Relaxed structures: Fm-3m Pt(110) on P-62m CaP(10-10)

4 cells of Pt(110) on 1 of CaP(10-10), with [1-10] along [0001]; the film is strained by +2.5% and −3.1% in the plane and +0.9% along its normal. The learned potential PET-MAD placed the film on the substrate, for up to three pairs of terminations. DFT then relaxed up to 6 Å on each side of the interface, with the rest of the substrate held and the rest of the film rigid, and the same atoms of each slab alone.

The interface (Ca24P24Pt36), relaxed in r2SCAN+rVV10:
84
Lattice="5.7042 0 0 0 7.626 0 0 0 50.4" pbc="T T F"
Ca 2.852 5.466 6.697
P 1.105 7.566 6.731
P 4.591 7.575 6.73
Ca 0.001 2.434 6.973
P 1.726 3.79 8.817
P 3.979 3.786 8.814
Ca 2.852 1.046 8.864
Ca 5.702 6.144 8.933
Ca 0 2.622 10.927
P 1.147 0 11.077
P 4.557 0 11.077
Ca 2.852 5.176 11.237
Ca 2.852 1.363 13.119
P 1.147 3.813 13.278
P 4.557 3.813 13.278
Ca 0 6.451 13.445
P 1.734 0 15.48
P 3.97 0 15.48
Ca 0 2.349 15.48
Ca 2.852 4.9 15.48
Ca 0 6.451 17.515
P 1.147 3.813 17.681
P 4.557 3.813 17.681
Ca 2.852 1.363 17.841
Ca 2.852 5.176 19.723
P 1.147 0 19.883
P 4.557 0 19.883
Ca 0 2.638 20.05
Ca 2.852 1.087 22.084
P 1.734 3.813 22.084
P 3.97 3.813 22.084
Ca 0 6.162 22.084
Ca 0 2.638 24.119
P 1.147 0 24.286
P 4.557 0 24.286
Ca 2.852 5.176 24.445
Ca 2.853 1.404 26.268
P 1.152 3.805 26.533
P 4.554 3.805 26.533
Ca 0.001 6.421 26.61
P 1.732 0.007 28.513
P 3.976 0.008 28.512
Ca 0.002 2.413 28.801
Ca 2.854 4.935 28.796
Ca 0.003 7.155 30.765
Ca 2.855 0.406 31.048
P 1.135 3.92 31.085
P 4.576 3.92 31.085
Pt 4.375 2.15 32.53
Pt 1.338 2.15 32.53
Pt 1.49 5.644 32.566
Pt 4.223 5.644 32.566
Pt 0.005 0.056 33.839
Pt 2.857 0.105 33.876
Pt 2.857 3.812 34.123
Pt 0.005 3.949 34.204
Pt 1.413 1.924 35.402
Pt 4.301 1.924 35.402
Pt 1.458 5.856 35.402
Pt 4.256 5.857 35.402
Pt 0.005 0.076 36.784
Pt 2.857 0.084 36.795
Pt 2.857 3.886 36.828
Pt 0.005 3.9 36.854
Pt 1.43 1.987 38.211
Pt 4.282 1.987 38.211
Pt 1.43 5.8 38.211
Pt 4.282 5.8 38.211
Pt 0.005 0.08 39.584
Pt 2.858 0.08 39.584
Pt 0.005 3.893 39.584
Pt 2.858 3.893 39.584
Pt 1.433 1.988 40.989
Pt 4.285 1.988 40.989
Pt 1.433 5.801 40.989
Pt 4.285 5.801 40.989
Pt 0.009 0.081 42.473
Pt 2.861 0.081 42.473
Pt 0.009 3.894 42.473
Pt 2.861 3.894 42.473
Pt 1.438 1.988 43.692
Pt 4.29 1.988 43.692
Pt 1.438 5.801 43.692
Pt 4.29 5.801 43.692

The strained slab of Fm-3m Pt(110) alone (Pt36), relaxed in r2SCAN+rVV10:
36
Lattice="5.7042 0 0 0 7.626 0 0 0 24" pbc="T T F"
Pt 1.438 2.031 6.56
Pt 4.29 2.031 6.56
Pt 1.438 5.844 6.56
Pt 4.29 5.844 6.56
Pt 0.011 0.124 7.766
Pt 2.863 0.124 7.766
Pt 0.011 3.937 7.766
Pt 2.863 3.937 7.766
Pt 1.435 2.031 9.251
Pt 4.287 2.031 9.251
Pt 1.435 5.844 9.251
Pt 4.287 5.844 9.251
Pt 0.009 0.124 10.614
Pt 2.861 0.124 10.614
Pt 0.009 3.937 10.614
Pt 2.861 3.937 10.614
Pt 1.435 2.031 12.008
Pt 4.287 2.031 12.008
Pt 1.435 5.844 12.008
Pt 4.287 5.844 12.008
Pt 0.01 0.124 13.381
Pt 2.862 0.124 13.381
Pt 0.01 3.937 13.381
Pt 2.862 3.937 13.381
Pt 1.437 2.032 14.786
Pt 4.289 2.032 14.786
Pt 1.437 5.845 14.786
Pt 4.289 5.845 14.786
Pt 0.014 0.125 16.27
Pt 2.866 0.125 16.27
Pt 0.014 3.938 16.27
Pt 2.866 3.938 16.27
Pt 1.442 2.032 17.489
Pt 4.294 2.032 17.489
Pt 1.442 5.845 17.489
Pt 4.294 5.845 17.489
